Relaxed crystal structures

CrN (Fm-3m), relaxed in HSE06:
{"group": "Fm-3m", "cell": {"a": 4.141}, "sites": [["Cr", "4a", 0, 0, 0], ["N", "4b", 0.5, 0.5, 0.5]]}
